Relaxed structures: Fm-3m Co2FeAl(110) on Fd-3m LaRu2(110)

2 cells of Co2FeAl(110) on 1 of LaRu2(110), with [001] along [1-10]; the film is strained by −4.1% and −4.1% in the plane and +4.5% along its normal. The learned potential PET-MAD placed the film on the substrate, for up to three pairs of terminations. DFT then relaxed up to 6 Å on each side of the interface, with the rest of the substrate held and the rest of the film rigid, and the same atoms of each slab alone.

The interface (12 Al, 24 Co, 12 Fe, 10 La and 20 Ru atoms), relaxed in r2SCAN+rVV10:
78
Lattice="5.4147 0 0 0 7.6575 0 0 0 38.4" pbc="T T F"
La 2.767 3.383 6.996
La 0.032 6.192 6.994
Ru 1.401 0.952 7.415
Ru 4.115 0.988 7.415
Ru 0.055 2.861 8.585
Ru 2.745 6.731 8.566
Ru 1.397 4.795 9.659
Ru 4.087 4.782 9.677
La 2.738 1.959 10.002
La 0.032 7.612 9.998
Ru 0.005 2.924 11.228
Ru 2.728 6.646 11.23
Ru 1.354 0.957 12.559
Ru 4.061 0.957 12.559
La 2.707 3.829 12.559
La 0 5.743 12.559
Ru 0 2.872 13.913
Ru 2.707 6.7 13.913
Ru 4.056 4.793 15.234
La 5.403 0.031 15.301
La 2.711 1.923 15.276
Ru 1.327 4.789 15.251
Ru 2.674 6.831 16.526
Ru 0.027 2.794 16.574
La 2.708 3.703 17.984
La 5.367 5.947 18.006
Ru 1.391 0.939 18.317
Ru 3.949 0.948 18.337
Ru 0.017 2.964 18.992
Ru 2.609 6.388 19.001
Co 5.373 0.837 20.601
Co 2.64 0.775 20.678
Al 3.936 2.718 20.934
Co 5.401 4.601 20.899
Co 2.597 4.667 20.912
Fe 1.357 2.713 20.956
Al 4.069 6.548 20.957
Fe 1.237 6.554 20.971
Al 1.291 0.807 22.838
Fe 4.003 0.806 22.862
Co 5.35 2.715 22.933
Fe 4.003 4.634 22.933
Co 2.653 6.556 22.943
Co 2.659 2.715 22.963
Al 1.294 4.633 22.951
Co 5.347 6.552 22.974
Co 2.643 0.806 24.93
Co 5.363 0.802 24.931
Fe 1.293 2.714 24.976
Al 4.009 2.715 24.987
Co 2.646 4.63 24.972
Co 5.36 4.634 24.973
Fe 1.298 6.551 24.98
Al 3.996 6.55 24.991
Al 1.296 0.803 27.006
Fe 4.003 0.803 27.006
Co 2.649 2.717 27.006
Co 5.357 2.717 27.006
Al 1.296 4.631 27.006
Fe 4.003 4.631 27.006
Co 2.649 6.546 27.006
Co 5.357 6.546 27.006
Co 2.649 0.803 29.09
Co 5.357 0.803 29.09
Fe 1.296 2.717 29.09
Al 4.003 2.717 29.09
Co 2.649 4.631 29.09
Co 5.357 4.631 29.09
Fe 1.296 6.546 29.09
Al 4.003 6.546 29.09
Al 1.296 0.803 31.174
Fe 4.003 0.803 31.174
Co 2.649 2.717 31.174
Co 5.357 2.717 31.174
Al 1.296 4.631 31.174
Fe 4.003 4.631 31.174
Co 2.649 6.546 31.174
Co 5.357 6.546 31.174

The strained slab of Fm-3m Co2FeAl(110) alone (12 Al, 24 Co and 12 Fe atoms), relaxed in r2SCAN+rVV10:
48
Lattice="5.4147 0 0 0 7.6575 0 0 0 24" pbc="T T F"
Al 4.027 2.71 6.782
Al 4.027 6.538 6.782
Co 2.668 0.795 6.943
Co 5.385 0.795 6.942
Co 2.668 4.624 6.943
Co 5.385 4.624 6.942
Fe 1.319 2.71 6.978
Fe 1.319 6.538 6.978
Fe 4.027 0.795 8.948
Co 2.687 2.71 8.941
Co 5.367 2.71 8.941
Fe 4.027 4.624 8.948
Co 2.687 6.538 8.941
Co 5.367 6.538 8.941
Al 1.319 0.795 8.985
Al 1.319 4.624 8.986
Co 2.672 0.795 10.999
Co 5.381 0.795 10.999
Fe 1.319 2.71 11.001
Al 4.027 2.71 11.008
Co 2.672 4.624 10.999
Co 5.381 4.624 10.999
Fe 1.319 6.538 11.001
Al 4.027 6.538 11.008
Al 1.319 0.795 13.042
Fe 4.027 0.795 13.042
Co 2.673 2.71 13.042
Co 5.38 2.71 13.042
Al 1.319 4.624 13.042
Fe 4.027 4.624 13.042
Co 2.673 6.538 13.042
Co 5.38 6.538 13.042
Co 2.673 0.795 15.127
Co 5.38 0.795 15.127
Fe 1.319 2.71 15.127
Al 4.027 2.71 15.127
Co 2.673 4.624 15.127
Co 5.38 4.624 15.127
Fe 1.319 6.538 15.127
Al 4.027 6.538 15.127
Al 1.319 0.795 17.211
Fe 4.027 0.795 17.211
Co 2.673 2.71 17.211
Co 5.38 2.71 17.211
Al 1.319 4.624 17.211
Fe 4.027 4.624 17.211
Co 2.673 6.538 17.211
Co 5.38 6.538 17.211

The interface (12 Al, 24 Co, 12 Fe, 10 La and 20 Ru atoms), relaxed in r2SCAN+rVV10:
78
Lattice="5.4147 0 0 0 7.6575 0 0 0 38.4" pbc="T T F"
Ru 2.753 6.224 6.742
La 0.033 7.412 7.386
La 2.73 2.182 7.48
Ru 1.258 4.625 7.824
Ru 4.229 4.617 7.835
Ru 2.741 6.8 9.069
Ru 0.027 2.735 9.163
Ru 1.365 0.887 10.276
Ru 4.094 0.9 10.267
La 2.729 3.801 10.481
La 0.021 5.79 10.452
Ru 0.013 2.885 11.768
Ru 2.711 6.721 11.831
La 0 0 13.109
La 2.707 1.914 13.109
Ru 1.354 4.786 13.109
Ru 4.061 4.786 13.109
Ru 2.703 6.61 14.431
Ru 5.381 2.939 14.482
Ru 1.229 1.002 15.834
Ru 4.155 1.02 15.863
La 2.651 3.833 15.949
La 5.384 5.649 15.879
Ru 2.683 6.967 16.893
Ru 5.311 2.905 17.29
La 2.608 1.866 18.532
La 5.384 7.512 18.709
Ru 1.24 4.258 19.165
Ru 4.227 4.255 19.172
Ru 2.704 6.235 19.167
Co 2.697 0.424 21.198
Al 4.142 2.336 21.232
Co 0.06 4.271 21.311
Co 2.75 4.274 21.251
Al 4.131 6.208 21.339
Co 0.112 0.453 21.446
Fe 1.41 2.372 21.356
Fe 1.383 6.19 21.372
Co 2.786 2.36 23.335
Al 1.439 0.446 23.398
Fe 4.116 0.446 23.371
Co 0.047 2.364 23.355
Al 1.416 4.274 23.371
Fe 4.117 4.271 23.36
Co 0.052 6.189 23.392
Co 2.778 6.181 23.371
Co 0.062 0.447 25.409
Co 2.766 0.446 25.416
Fe 1.414 2.361 25.406
Al 4.121 2.361 25.415
Co 0.063 4.274 25.406
Co 2.765 4.273 25.404
Fe 1.414 6.186 25.418
Al 4.12 6.188 25.426
Al 1.414 0.446 27.45
Fe 4.121 0.446 27.45
Co 0.06 2.36 27.45
Co 2.768 2.36 27.45
Al 1.414 4.274 27.45
Fe 4.121 4.274 27.45
Co 0.06 6.189 27.45
Co 2.768 6.189 27.45
Co 0.06 0.446 29.534
Co 2.768 0.446 29.534
Fe 1.414 2.36 29.534
Al 4.121 2.36 29.534
Co 0.06 4.274 29.534
Co 2.768 4.274 29.534
Fe 1.414 6.189 29.534
Al 4.121 6.189 29.534
Al 1.414 0.446 31.619
Fe 4.121 0.446 31.619
Co 0.06 2.36 31.619
Co 2.768 2.36 31.619
Al 1.414 4.274 31.619
Fe 4.121 4.274 31.619
Co 0.06 6.189 31.619
Co 2.768 6.189 31.619

The interface (12 Al, 24 Co, 12 Fe, 10 La and 20 Ru atoms), relaxed in r2SCAN+rVV10:
78
Lattice="5.4147 0 0 0 7.6575 0 0 0 38.4" pbc="T T F"
Ru 0.046 2.995 6.908
Ru 2.742 6.567 6.895
La 2.73 2.099 7.429
La 0.029 7.477 7.429
Ru 1.377 4.8 7.944
Ru 4.087 4.781 7.944
Ru 0.02 2.655 9.283
Ru 2.734 6.923 9.273
Ru 1.374 0.951 10.507
Ru 4.075 0.967 10.5
La 2.718 3.815 10.548
La 0.011 5.771 10.551
Ru 0 2.872 11.982
Ru 2.707 6.7 11.982
La 0 0 13.336
La 2.707 1.914 13.336
Ru 1.354 4.786 13.336
Ru 4.061 4.786 13.336
Ru 5.355 2.892 14.802
Ru 2.625 6.699 14.786
Ru 3.921 1.023 16
La 2.576 3.895 16.04
La 5.278 5.772 15.994
Ru 1.246 1.006 16.052
Ru 5.196 3.142 17.484
Ru 2.48 6.608 17.48
La 5.075 0.087 18.531
La 2.441 2.109 18.659
Ru 4.022 4.948 18.941
Ru 1.195 4.991 18.967
Co 2.635 5.389 21.041
Co 5.315 5.426 21.071
Co 5.304 1.548 21.222
Al 1.248 3.475 21.173
Fe 3.972 3.482 21.18
Al 1.32 7.333 21.167
Co 2.671 1.58 21.329
Fe 3.964 7.319 21.306
Co 2.621 3.489 23.23
Co 5.343 3.499 23.226
Fe 1.275 5.401 23.197
Al 3.977 5.396 23.196
Co 5.349 7.308 23.249
Fe 1.266 1.575 23.252
Al 3.995 1.577 23.295
Co 2.615 7.307 23.267
Co 2.627 1.572 25.293
Co 5.334 1.572 25.296
Al 1.273 3.489 25.281
Fe 3.979 3.491 25.28
Co 2.631 5.399 25.26
Co 5.33 5.398 25.257
Al 1.272 7.312 25.299
Fe 3.981 7.31 25.29
Fe 1.273 1.573 27.32
Al 3.98 1.573 27.32
Co 2.627 3.488 27.32
Co 5.334 3.488 27.32
Fe 1.273 5.402 27.32
Al 3.98 5.402 27.32
Co 2.627 7.317 27.32
Co 5.334 7.317 27.32
Co 2.627 1.573 29.405
Co 5.334 1.573 29.405
Al 1.273 3.488 29.405
Fe 3.98 3.488 29.405
Co 2.627 5.402 29.405
Co 5.334 5.402 29.405
Al 1.273 7.317 29.405
Fe 3.98 7.317 29.405
Fe 1.273 1.573 31.489
Al 3.98 1.573 31.489
Co 2.627 3.488 31.489
Co 5.334 3.488 31.489
Fe 1.273 5.402 31.489
Al 3.98 5.402 31.489
Co 2.627 7.317 31.489
Co 5.334 7.317 31.489
